Relaxed structures from a DFT study of an N vacancy near the interface of Si3N4 on the polar faces of Al0.25Ga0.75N

They can include metastable forms and reference structures, such as a clean host or a free molecule. Learned potentials proposed many of the starting structures, and made any amorphous part.

A periodic cell (Al20Ga55H21N145Si50, net moment 1 μB), relaxed in r2SCAN:
291
Lattice="11.4786 0 0 -0.4415 11.4701 0 -0.3003 -0.2072 23.7841" pbc="T T T"
H 7.28 10.398 0.063
N 10.23 1.209 0.482
N 0.069 6.636 0.505
N 9.197 4.428 0.688
N 6.088 5.017 0.745
N 7.042 1.996 0.786
N 3.865 2.705 0.832
N 10.606 9.701 0.833
N 0.77 3.533 0.851
N 3.124 5.812 0.931
N 8.332 7.388 0.917
N 5.278 8.058 0.941
N 2.165 8.931 0.926
N 1.683 0.438 0.999
N 7.519 10.447 1.042
N 4.425 11.174 0.956
Ga 8.783 2.523 1.264
Ga 1.855 7.141 1.312
Ga 10.184 7.877 1.321
Al 9.304 10.976 1.337
Al 0.442 1.687 1.378
Ga 5.718 3.184 1.412
Ga 10.989 4.908 1.4
Ga 7.844 5.591 1.433
Al 0.929 10.168 1.409
Ga 6.623 0.321 1.533
Ga 3.393 0.905 1.521
Ga 2.607 4.117 1.454
Al 4.774 6.29 1.452
Ga 3.873 9.34 1.503
Ga 7.011 8.653 1.556
N 0.373 1.779 3.289
N 8.815 2.536 3.267
N 10.983 4.866 3.31
N 10.128 7.858 3.286
N 9.255 10.957 3.252
N 3.514 0.978 3.447
N 5.686 3.334 3.364
N 2.6 4.066 3.404
N 7.839 5.563 3.358
N 4.845 6.343 3.375
N 1.757 7.107 3.386
N 0.868 10.116 3.362
N 6.581 0.24 3.452
N 6.98 8.632 3.465
N 3.947 9.347 3.465
Ga 1.695 0.46 3.938
Ga 9.224 4.311 3.947
Al 3.055 5.847 3.921
Al 2.161 8.872 3.949
Ga 10.577 9.666 3.936
Ga 10.12 1.259 3.957
Ga 7.029 2.047 3.972
Ga 3.923 2.777 4.009
Ga 0.824 3.541 3.966
Al 6.103 5.076 3.973
Ga 0 6.63 3.984
Ga 8.361 7.359 3.969
Al 5.24 8.099 4.019
Ga 7.495 10.444 3.998
Ga 4.375 11.153 4.056
N 1.705 0.483 5.917
N 10.109 1.245 5.91
N 7.004 1.984 5.933
N 3.911 2.773 5.95
N 0.787 3.563 5.925
N 9.265 4.318 5.901
N 6.122 5.058 5.86
N 3.015 5.856 5.855
N -0.023 6.575 5.944
N 8.352 7.373 5.91
N 5.212 8.14 5.904
N 2.177 8.87 5.888
N 10.546 9.666 5.894
N 7.442 10.469 5.947
N 4.386 11.151 6.012
Al 6.563 0.23 6.538
Ga 8.779 2.52 6.522
Ga 5.682 3.281 6.544
Ga 2.58 4.072 6.523
Al 10.994 4.823 6.517
Ga 7.887 5.576 6.491
Ga 4.786 6.336 6.512
Al 1.733 7.117 6.471
Ga 10.126 7.888 6.528
Ga 6.993 8.654 6.504
Al 3.902 9.38 6.509
Ga 0.849 10.157 6.539
Ga 3.466 0.982 6.566
Ga 0.398 1.757 6.564
Ga 9.23 10.93 6.551
N 6.543 0.231 8.445
N 10.993 4.807 8.416
N 7.83 5.572 8.429
N 1.726 7.114 8.37
N 3.925 9.346 8.409
N 3.427 1.02 8.539
N 0.421 1.716 8.541
N 8.762 2.518 8.466
N 5.635 3.301 8.503
N 2.612 4.022 8.488
N 4.83 6.332 8.476
N 10.108 7.928 8.475
N 6.951 8.64 8.45
N 0.851 10.21 8.528
N 9.22 10.931 8.504
Ga 9.2 4.331 9.019
Al 6.11 5.052 9.04
Ga -0.037 6.621 9.014
Ga 8.318 7.377 9.01
Al 5.225 8.11 9.015
Ga 10.091 1.25 9.11
Ga 6.982 2.011 9.092
Al 3.9 2.776 9.097
Ga 0.84 3.535 9.123
Ga 3.02 5.835 9.07
Ga 2.156 8.872 9.097
Ga 7.434 10.421 9.076
Ga 4.314 11.148 9.052
Al 1.723 0.47 9.168
Ga 10.566 9.707 9.184
N 9.18 4.33 10.941
N 6.122 5.024 10.931
N -0.032 6.659 10.94
N 8.334 7.401 10.922
N 5.205 8.114 10.905
N 3.897 2.786 11.006
N 2.955 5.86 11.019
N 7.429 10.423 11.039
N 4.258 11.065 11.006
N 1.697 0.476 11.117
N 10.062 1.308 11.057
N 7.026 1.988 11.069
N 0.804 3.511 11.123
N 2.173 8.818 11.069
N 10.556 9.771 11.212
Ga 10.951 4.882 11.504
Ga 4.774 6.3 11.519
Ga 6.468 0.167 11.589
Al 0.342 1.727 11.649
Al 8.774 2.593 11.558
Ga 5.671 3.259 11.621
Ga 7.85 5.639 11.566
Ga 10.086 7.919 11.598
Ga 6.974 8.616 11.555
Al 3.916 9.281 11.595
Ga 3.494 0.992 11.669
Al 1.656 7.084 11.654
Ga 9.122 11.036 11.749
Ga 2.581 4.081 11.754
Ga 0.939 10.124 11.856
H 0.203 1.536 13.225
H 3.917 1.204 13.31
N 6.062 -0.049 13.417
N 8.907 2.962 13.361
N 10.757 5.206 13.428
N 4.98 6.151 13.415
N 8.037 5.788 13.487
N 1.364 7.15 13.526
N 9.959 7.827 13.496
N 6.953 8.321 13.452
N 4.028 8.706 13.547
N 2.906 4.305 13.63
N 5.542 3.19 13.699
N 8.966 0.007 13.804
H -0.053 4.54 13.845
N 1.568 9.831 13.794
H 6.509 3.428 13.945
Si 9.11 4.58 13.911
H 4.219 9.646 13.933
Si 8.355 7.43 14
Si 5.46 7.65 14.026
Si -0.244 6.837 14.088
H 0.411 2.664 14.244
Si 4.508 4.706 14.15
Si 5.484 1.325 14.348
Si 2.358 8.33 14.296
H 9.279 10.992 14.347
Si 8.778 1.732 14.523
Si 6.906 11.2 14.51
N 0.52 3.386 14.974
N 7.186 1.412 15.098
Si 2.141 3.903 15.093
Si 0.853 10.596 15.07
N 1.48 0.802 15.333
N 10.625 10.649 15.467
N 9.164 4.322 15.579
N 10.034 1.835 15.731
N 3.353 2.736 15.655
N 5.652 7.691 15.74
N 8.403 7.853 15.716
N 4.599 0.477 15.756
N -0.416 6.755 15.833
N 4.636 4.903 15.874
N 6.558 10.25 15.884
Si 10.575 3.446 15.985
N 2.763 7.977 15.988
Si -0.16 0.801 16.08
Si 2.974 1.177 16.087
H 9.023 5.114 16.19
N 1.922 5.198 16.279
Si 6.988 8.62 16.307
H 6.572 2.21 16.626
Si 4.571 3.395 16.687
Si 9.773 7.554 16.701
Si 4.329 7.905 16.739
N 1.218 9.982 16.695
Si 5.125 10.866 16.787
Si 0.451 5.706 16.979
Si 3.417 5.37 17.065
Si -0.427 10.187 17.096
N 5.916 2.611 17.325
N 4.15 9.553 17.345
N 11.038 4.162 17.438
Si 2.425 9.1 17.4
N 2.555 1.287 17.736
H 6.816 6.031 17.659
N 10.199 8.908 17.693
N -0.203 0.306 17.792
N 9.409 6.407 17.908
N 3.59 3.924 18.026
N 4.069 6.663 17.965
N 6.96 8.802 18.036
H 1.864 0.631 18.076
N 6.476 0.144 18.223
H 8.938 2.094 18.206
N 0.576 6.681 18.396
Si 7.948 5.97 18.6
Si 5.968 1.713 18.781
Si 2.81 2.611 18.753
Si 7.183 10.409 18.795
N 9.639 2.167 18.944
Si 10.064 3.846 18.893
N 2.029 8.738 19.082
N 8.39 4.44 19.195
Si 10.574 6.457 19.221
Si 10.344 0.637 19.257
N 8.83 10.688 19.286
Si 9.986 9.276 19.366
Si 6.493 8.057 19.568
N 4.244 1.937 19.666
Si 4.259 6.184 19.682
Si 1.572 7.213 19.73
N 1.578 2.994 19.902
N 10.985 4.891 19.907
N 5.419 4.822 20.014
N 2.558 5.811 20.086
N 7.502 6.807 20.072
N 9.875 7.757 20.112
N -0.124 9.995 20.063
N 6.562 2.524 20.176
N 4.913 7.764 20.236
N 6.568 9.695 20.246
N 3.721 10.435 20.216
Si 7.154 4.136 20.318
Si 1.675 10.031 20.266
N 2.114 0.338 20.358
Si 1.201 4.616 20.468
Si 4.989 3.241 20.591
Si 3.773 0.511 20.651
Si 4.882 9.435 20.841
H -0.447 10.627 20.797
Si 1.127 1.567 20.936
N 10.958 0.964 20.977
N 0.659 7.296 21.306
Si 8.726 7.329 21.3
H 0.177 8.192 21.299
H 1.812 9.489 21.626
Si 7.306 10.043 21.828
N 8.372 0.236 22.063
N 7.343 4.348 22.051
N 4.499 3.516 22.2
N 0.808 4.798 22.17
N 9.569 5.996 22.176
N 8.241 8.693 22.155
N 4.116 0.851 22.296
Si 9.817 1.252 22.396
N 1.658 2.235 22.439
N 10.111 3.034 22.394
H 5.345 6.061 22.351
N 5.539 10.011 22.386
H 7.59 0.754 22.485
Si -0.134 6.219 22.483
Si 8.97 4.4 22.707
Si 5.728 4.708 22.787
Si 3.412 2.316 22.916
Si 0.385 3.338 22.919
Si 4.111 10.789 23.029
H 10.299 9.482 23.593
H 7.969 7.345 23.692
H 4.986 7.923 23.706

A periodic cell (Al20Ga55H21N145Si50, charge +1), relaxed in r2SCAN:
291
Lattice="11.4786 0 0 -0.4415 11.4701 0 -0.3003 -0.2072 23.7841" pbc="T T T"
H 7.359 10.392 0.063
N 10.228 1.202 0.475
N 0.071 6.635 0.504
N 7.012 1.945 0.747
N 9.189 4.414 0.684
N 6.089 5.003 0.74
N 3.856 2.712 0.824
N 0.767 3.533 0.848
N 10.619 9.692 0.827
N 3.128 5.816 0.911
N 8.34 7.375 0.914
N 5.292 8.055 0.923
N 2.187 8.942 0.865
N 4.436 11.186 0.936
N 1.68 0.438 0.974
N 7.542 10.434 1.052
Ga 8.775 2.509 1.246
Ga 1.862 7.15 1.298
Ga 10.191 7.871 1.325
Al 0.441 1.687 1.376
Ga 5.712 3.175 1.409
Ga 10.985 4.906 1.402
Ga 7.845 5.582 1.437
Al 4.777 6.283 1.449
Al 0.943 10.165 1.394
Al 9.329 10.966 1.351
Ga 3.37 0.924 1.523
Ga 2.597 4.133 1.459
Ga 3.884 9.322 1.481
Ga 6.68 0.299 1.609
Ga 7.026 8.636 1.56
N 8.804 2.525 3.245
N 0.376 1.774 3.283
N 10.983 4.861 3.308
N 10.132 7.855 3.285
N 0.88 10.111 3.344
N 9.263 10.951 3.257
N 3.518 0.975 3.437
N 5.691 3.324 3.353
N 2.602 4.067 3.4
N 7.839 5.557 3.356
N 4.847 6.34 3.366
N 1.763 7.111 3.366
N 3.954 9.348 3.438
N 6.588 0.229 3.485
N 6.986 8.626 3.462
Ga 1.695 0.454 3.944
Ga 9.224 4.304 3.945
Al 3.056 5.849 3.923
Ga 10.591 9.659 3.939
Ga 10.121 1.257 3.957
Ga 7.031 2.05 3.994
Ga 3.923 2.776 4.011
Ga 0.825 3.537 3.968
Al 6.105 5.072 3.973
Ga 0.006 6.627 3.982
Ga 8.368 7.351 3.974
Al 5.244 8.096 4.017
Al 2.168 8.87 3.951
Ga 7.513 10.426 4.021
Ga 4.369 11.146 4.066
N 3.016 5.855 5.85
N 1.707 0.48 5.913
N 10.11 1.244 5.906
N 7.005 1.982 5.939
N 3.913 2.771 5.946
N 0.789 3.56 5.922
N 9.266 4.311 5.894
N 6.121 5.054 5.856
N -0.018 6.572 5.938
N 8.354 7.369 5.91
N 5.213 8.14 5.898
N 2.183 8.868 5.882
N 10.553 9.663 5.892
N 7.447 10.463 5.956
N 4.386 11.148 6.011
Al 6.565 0.225 6.546
Ga 8.783 2.518 6.531
Ga 2.581 4.071 6.526
Al 10.996 4.821 6.516
Ga 7.888 5.571 6.492
Ga 4.787 6.334 6.514
Al 1.735 7.116 6.474
Ga 10.13 7.885 6.531
Ga 6.994 8.646 6.512
Al 3.905 9.376 6.518
Ga 0.854 10.154 6.545
Ga 3.467 0.981 6.573
Ga 0.4 1.755 6.566
Ga 5.681 3.281 6.552
Ga 9.237 10.928 6.558
N 6.544 0.228 8.448
N 10.993 4.806 8.413
N 7.831 5.569 8.427
N 1.728 7.113 8.37
N 3.926 9.345 8.412
N 3.429 1.019 8.54
N 0.423 1.714 8.54
N 8.763 2.516 8.469
N 5.635 3.3 8.505
N 2.613 4.021 8.486
N 4.832 6.331 8.474
N 10.109 7.926 8.474
N 6.952 8.637 8.453
N 0.854 10.209 8.529
N 9.222 10.929 8.505
Ga 9.201 4.33 9.023
Al 6.111 5.051 9.043
Ga -0.036 6.619 9.017
Ga 8.32 7.374 9.014
Al 5.226 8.108 9.021
Ga 10.093 1.248 9.115
Ga 6.982 2.01 9.098
Al 3.9 2.776 9.101
Ga 0.84 3.534 9.125
Ga 3.02 5.834 9.073
Ga 2.158 8.87 9.103
Ga 7.436 10.418 9.08
Ga 4.315 11.146 9.058
Al 1.723 0.469 9.172
Ga 10.567 9.704 9.188
N 9.18 4.329 10.944
N 6.122 5.024 10.933
N -0.031 6.658 10.942
N 8.334 7.4 10.925
N 5.205 8.113 10.909
N 3.897 2.786 11.009
N 2.955 5.859 11.021
N 7.43 10.422 11.041
N 4.258 11.065 11.01
N 1.697 0.476 11.12
N 10.063 1.307 11.06
N 7.026 1.987 11.072
N 0.804 3.511 11.123
N 2.173 8.817 11.072
N 10.556 9.77 11.213
Ga 10.951 4.882 11.507
Ga 4.774 6.3 11.521
Ga 6.469 0.166 11.592
Al 8.775 2.593 11.562
Ga 5.671 3.259 11.624
Ga 7.849 5.639 11.569
Ga 10.086 7.918 11.601
Ga 6.974 8.615 11.559
Al 3.916 9.281 11.6
Ga 3.495 0.992 11.669
Al 0.342 1.728 11.653
Al 1.656 7.082 11.657
Ga 9.122 11.035 11.75
Ga 2.58 4.081 11.756
Ga 0.939 10.124 11.857
H 0.204 1.54 13.23
H 3.925 1.209 13.317
N 6.059 -0.053 13.42
N 8.906 2.963 13.365
N 10.756 5.207 13.431
N 4.978 6.153 13.417
N 8.035 5.789 13.49
N 1.364 7.149 13.53
N 9.959 7.829 13.499
N 6.952 8.324 13.457
N 2.905 4.305 13.633
N 4.026 8.707 13.553
N 5.541 3.192 13.702
N 8.962 0.008 13.808
H -0.054 4.54 13.846
N 1.566 9.832 13.798
H 6.508 3.43 13.949
Si 9.108 4.58 13.913
H 4.217 9.648 13.936
Si 8.355 7.43 13.999
Si 5.458 7.651 14.026
Si 4.507 4.707 14.15
Si -0.245 6.838 14.089
H 0.408 2.666 14.245
Si 5.477 1.325 14.343
Si 2.356 8.331 14.298
H 9.276 10.992 14.348
Si 8.773 1.733 14.525
Si 6.903 11.201 14.512
N 0.519 3.384 14.978
N 7.18 1.413 15.101
Si 2.139 3.904 15.094
Si 0.851 10.596 15.072
N 1.475 0.803 15.338
N 10.622 10.648 15.472
N 9.161 4.323 15.582
N 10.028 1.836 15.739
N 3.349 2.737 15.662
N 5.648 7.693 15.744
N 8.402 7.855 15.718
N 4.593 0.476 15.759
N -0.417 6.758 15.837
N 4.635 4.907 15.876
N 6.556 10.252 15.891
Si 10.572 3.447 15.985
N 2.76 7.982 15.995
Si -0.164 0.802 16.078
Si 2.97 1.177 16.089
H 9.023 5.119 16.189
N 1.92 5.199 16.283
Si 6.986 8.62 16.302
H 6.568 2.209 16.615
Si 4.571 3.4 16.685
Si 9.772 7.556 16.701
Si 4.326 7.91 16.741
N 1.215 9.984 16.702
Si 5.118 10.866 16.782
Si 0.449 5.709 16.979
Si 3.417 5.375 17.063
Si -0.431 10.186 17.095
N 5.918 2.614 17.321
N 11.035 4.164 17.44
Si 2.421 9.104 17.407
N 4.149 9.554 17.362
N 2.547 1.283 17.741
H 6.807 6.036 17.66
N 10.198 8.909 17.701
N -0.206 0.303 17.799
N 9.404 6.41 17.911
N 3.592 3.93 18.031
N 4.066 6.668 17.97
N 6.962 8.802 18.036
H 1.829 0.646 18.061
N 6.472 0.144 18.226
H 8.959 2.095 18.171
N 0.572 6.683 18.401
Si 7.944 5.968 18.595
Si 2.798 2.619 18.741
Si 5.973 1.717 18.771
Si 7.185 10.411 18.779
N 9.629 2.169 18.939
Si 10.059 3.848 18.888
N 2.021 8.746 19.098
N 8.383 4.439 19.194
Si 10.568 6.458 19.221
Si 10.334 0.642 19.25
N 8.825 10.687 19.297
Si 9.984 9.275 19.37
Si 6.498 8.053 19.56
N 4.233 1.94 19.662
Si 4.25 6.186 19.678
Si 1.565 7.215 19.733
N 1.571 2.997 19.898
N 10.976 4.892 19.91
N 5.416 4.831 20.015
N 2.553 5.814 20.091
N 7.497 6.802 20.074
N 9.868 7.757 20.118
N -0.135 9.987 20.096
N 6.549 2.525 20.176
N 4.915 7.774 20.24
N 6.565 9.701 20.241
N 3.707 10.437 20.239
Si 7.15 4.136 20.314
Si 1.651 10.026 20.286
N 2.101 0.336 20.377
Si 1.192 4.621 20.464
Si 3.757 0.515 20.619
Si 4.978 3.25 20.576
Si 4.885 9.445 20.794
H -0.465 10.634 20.814
Si 1.114 1.577 20.927
N 10.951 0.968 20.974
N 0.654 7.299 21.311
Si 8.719 7.32 21.298
H 0.164 8.191 21.301
H 1.817 9.5 21.654
Si 7.334 10.049 21.797
N 7.338 4.343 22.049
N 8.372 0.232 22.061
N 4.491 3.52 22.191
N 0.803 4.8 22.168
N 9.562 5.996 22.181
N 8.223 8.69 22.154
N 4.093 0.877 22.281
Si 9.825 1.252 22.394
N 1.65 2.245 22.432
N 10.106 3.032 22.392
H 5.343 6.065 22.354
N 5.511 10.055 22.364
H 7.602 0.76 22.491
Si -0.138 6.222 22.484
Si 8.964 4.398 22.705
Si 5.727 4.71 22.782
Si 3.373 2.369 22.913
Si 0.373 3.346 22.919
Si 4.47 11.15 23.101
H 10.309 9.475 23.588
H 7.976 7.323 23.69
H 5.009 7.895 23.689

A periodic cell (Al20Ga55H21N145Si50, charge -1), relaxed in r2SCAN:
291
Lattice="11.4786 0 0 -0.4415 11.4701 0 -0.3003 -0.2072 23.7841" pbc="T T T"
H 7.251 10.379 0.07
N 10.237 1.216 0.488
N 0.066 6.627 0.507
N 9.199 4.422 0.688
N 7.042 1.983 0.797
N 3.869 2.677 0.831
N 0.78 3.528 0.85
N 6.088 4.999 0.754
N 10.6 9.694 0.837
N 3.124 5.795 0.947
N 8.329 7.378 0.914
N 5.277 8.037 0.945
N 4.404 11.126 0.933
N 1.675 0.424 1.012
N 2.145 8.908 0.966
N 7.525 10.438 1.047
Ga 8.786 2.508 1.255
Ga 1.847 7.118 1.317
Ga 10.18 7.871 1.316
Al 9.299 10.975 1.33
Al 0.443 1.682 1.375
Ga 5.715 3.164 1.41
Ga 2.616 4.09 1.448
Ga 10.991 4.897 1.395
Ga 7.844 5.58 1.429
Al 0.917 10.156 1.415
Ga 6.599 0.292 1.496
Ga 3.402 0.866 1.499
Al 4.776 6.274 1.453
Ga 7.008 8.65 1.545
Ga 3.866 9.318 1.495
N 0.371 1.774 3.291
N 8.813 2.527 3.267
N 10.981 4.855 3.31
N 10.124 7.849 3.287
N 9.253 10.952 3.254
N 6.571 0.228 3.436
N 3.512 0.962 3.439
N 5.682 3.322 3.366
N 2.601 4.051 3.404
N 7.837 5.553 3.358
N 4.844 6.33 3.379
N 1.752 7.088 3.398
N 0.859 10.107 3.371
N 6.976 8.621 3.462
N 3.943 9.331 3.47
Ga 1.694 0.452 3.927
Ga 9.222 4.301 3.942
Al 3.054 5.832 3.916
Al 2.156 8.859 3.937
Ga 10.569 9.659 3.934
Ga 10.118 1.252 3.952
Ga 7.025 2.03 3.955
Ga 3.921 2.758 4.002
Ga 0.824 3.533 3.962
Al 6.102 5.063 3.97
Ga -0.006 6.619 3.983
Ga 8.356 7.351 3.963
Al 5.237 8.087 4.015
Ga 7.488 10.438 3.981
Ga 4.373 11.139 4.045
N 1.702 0.476 5.913
N 10.107 1.239 5.91
N 7.001 1.974 5.926
N 3.908 2.763 5.947
N 0.784 3.557 5.925
N 9.262 4.31 5.901
N 6.12 5.048 5.86
N 3.013 5.845 5.855
N -0.028 6.566 5.946
N 8.348 7.365 5.909
N 5.21 8.13 5.904
N 2.172 8.861 5.886
N 10.54 9.658 5.895
N 7.437 10.462 5.939
N 4.383 11.142 6.008
Al 6.558 0.221 6.531
Ga 8.774 2.512 6.516
Ga 5.679 3.271 6.537
Ga 2.578 4.062 6.519
Al 10.991 4.815 6.515
Ga 7.884 5.568 6.487
Ga 4.784 6.327 6.508
Al 1.729 7.109 6.464
Ga 10.122 7.881 6.526
Ga 6.99 8.649 6.498
Al 3.897 9.372 6.501
Ga 0.846 10.149 6.531
Ga 9.224 10.924 6.545
Ga 3.463 0.971 6.561
Ga 0.396 1.749 6.559
N 6.54 0.226 8.44
N 10.989 4.802 8.415
N 7.826 5.567 8.427
N 1.723 7.107 8.367
N 6.948 8.636 8.447
N 3.921 9.341 8.404
N 3.424 1.014 8.536
N 0.418 1.711 8.539
N 8.757 2.514 8.463
N 5.631 3.296 8.499
N 2.609 4.017 8.486
N 4.827 6.327 8.474
N 10.104 7.923 8.474
N 0.847 10.205 8.524
N 9.215 10.926 8.501
Ga 9.196 4.327 9.016
Al 6.106 5.046 9.038
Ga -0.041 6.616 9.011
Ga 8.314 7.372 9.007
Al 5.221 8.105 9.01
Ga 10.088 1.245 9.106
Ga 6.977 2.006 9.087
Al 3.896 2.77 9.095
Ga 0.838 3.53 9.121
Ga 3.016 5.829 9.068
Ga 2.153 8.867 9.092
Ga 7.43 10.417 9.074
Ga 4.31 11.142 9.05
Al 1.72 0.464 9.165
Ga 10.562 9.702 9.181
N 9.176 4.329 10.938
N 6.118 5.02 10.931
N -0.036 6.657 10.939
N 8.329 7.398 10.919
N 5.2 8.111 10.9
N 3.892 2.784 11.002
N 2.951 5.858 11.018
N 7.424 10.422 11.037
N 4.255 11.062 11.003
N 1.69 0.472 11.11
N 10.057 1.306 11.054
N 7.022 1.987 11.065
N 0.801 3.51 11.122
N 2.169 8.815 11.065
N 10.551 9.768 11.21
Ga 10.947 4.88 11.505
Ga 4.771 6.299 11.519
Ga 6.461 0.168 11.589
Al 0.339 1.724 11.645
Al 8.77 2.593 11.556
Ga 5.663 3.254 11.62
Ga 7.845 5.639 11.568
Ga 10.08 7.916 11.599
Ga 6.969 8.613 11.552
Al 3.912 9.279 11.594
Ga 3.485 0.988 11.682
Al 1.652 7.082 11.654
Ga 2.58 4.079 11.757
Ga 9.117 11.035 11.75
Ga 0.937 10.122 11.857
H 0.201 1.541 13.221
H 3.863 1.187 13.295
N 6.065 -0.029 13.42
N 8.902 2.967 13.357
N 10.753 5.208 13.427
N 4.982 6.155 13.413
N 6.95 8.324 13.446
N 8.033 5.792 13.488
N 1.358 7.151 13.524
N 9.953 7.828 13.496
N 4.026 8.708 13.544
N 2.904 4.317 13.631
N 5.54 3.188 13.702
N 8.97 0.007 13.8
H -0.057 4.543 13.848
N 1.566 9.829 13.791
H 6.509 3.433 13.938
Si 9.106 4.583 13.913
H 4.213 9.646 13.935
Si 8.349 7.436 14.007
Si 5.46 7.654 14.03
Si -0.25 6.84 14.091
Si 4.505 4.714 14.157
H 0.417 2.677 14.251
Si 2.356 8.328 14.3
H 9.287 10.996 14.347
Si 5.515 1.339 14.374
Si 8.787 1.735 14.52
Si 6.912 11.198 14.511
N 0.523 3.401 14.977
N 7.201 1.415 15.104
Si 2.144 3.919 15.101
Si 0.857 10.603 15.066
N 1.49 0.81 15.322
N 10.63 10.661 15.458
N 9.16 4.325 15.579
N 10.044 1.845 15.717
N 3.357 2.751 15.651
N 5.653 7.694 15.74
N 8.394 7.862 15.72
N 4.612 0.499 15.756
N -0.422 6.758 15.832
N 4.635 4.917 15.876
N 6.558 10.251 15.879
Si 10.575 3.455 15.99
N 2.761 7.97 15.985
Si -0.151 0.811 16.075
Si 2.98 1.192 16.081
H 9.01 5.112 16.196
N 1.925 5.208 16.288
Si 6.979 8.626 16.333
H 6.582 2.233 16.64
Si 4.572 3.41 16.692
Si 9.767 7.561 16.704
Si 4.332 7.91 16.744
N 1.217 9.988 16.687
Si 5.135 10.878 16.796
Si 0.451 5.714 16.983
Si 3.422 5.386 17.082
Si -0.429 10.199 17.093
N 5.918 2.628 17.33
N 4.143 9.565 17.308
N 11.033 4.174 17.44
Si 2.427 9.107 17.391
N 2.556 1.312 17.724
H 6.808 6.042 17.675
N 10.194 8.92 17.683
N -0.205 0.323 17.779
N 9.397 6.417 17.909
N 3.594 3.935 18.027
N 4.08 6.677 17.98
H 1.906 0.63 18.089
N 6.92 8.81 18.056
N 6.484 0.161 18.214
H 8.887 2.111 18.259
N 0.572 6.691 18.393
Si 7.932 6.011 18.625
Si 5.962 1.718 18.786
Si 2.821 2.62 18.76
Si 7.159 10.409 18.834
N 9.636 2.182 18.947
Si 10.055 3.862 18.899
N 2.035 8.736 19.06
N 8.388 4.472 19.211
Si 10.57 6.465 19.217
Si 10.344 0.645 19.253
N 8.83 10.698 19.278
Si 9.987 9.29 19.361
Si 6.435 8.111 19.635
N 4.252 1.95 19.664
Si 4.259 6.209 19.719
Si 1.571 7.226 19.73
N 1.587 3.011 19.901
N 10.988 4.903 19.907
N 5.415 4.829 20.033
N -0.108 10.014 20.02
N 2.551 5.818 20.082
N 7.486 6.852 20.089
N 9.885 7.766 20.102
N 3.764 10.459 20.11
N 6.57 2.533 20.172
Si 1.714 10.056 20.226
N 2.128 0.362 20.32
Si 7.151 4.148 20.324
N 4.876 7.767 20.317
N 6.556 9.718 20.281
Si 1.206 4.628 20.465
Si 3.794 0.495 20.639
Si 4.995 3.239 20.597
H -0.418 10.635 20.768
Si 1.145 1.575 20.924
N 10.979 0.983 20.962
Si 4.729 9.432 21.074
N 0.665 7.31 21.311
Si 8.735 7.36 21.299
H 0.191 8.211 21.309
H 1.819 9.511 21.583
Si 7.352 10.08 21.815
N 8.431 0.282 22.028
N 7.349 4.349 22.059
N 4.513 3.485 22.211
N 0.819 4.807 22.17
N 9.573 6.006 22.174
N 8.311 8.734 22.159
N 4.101 0.787 22.299
Si 9.844 1.274 22.376
N 1.667 2.231 22.435
N 10.132 3.05 22.395
H 5.334 6.041 22.368
H 7.639 0.765 22.47
Si -0.132 6.225 22.478
N 5.715 10.097 22.467
Si 8.979 4.408 22.704
Si 5.729 4.689 22.794
Si 3.432 2.26 22.91
Si 0.404 3.342 22.914
Si 4.119 10.637 22.983
H 10.277 9.471 23.597
H 7.972 7.338 23.688
H 4.964 7.912 23.71
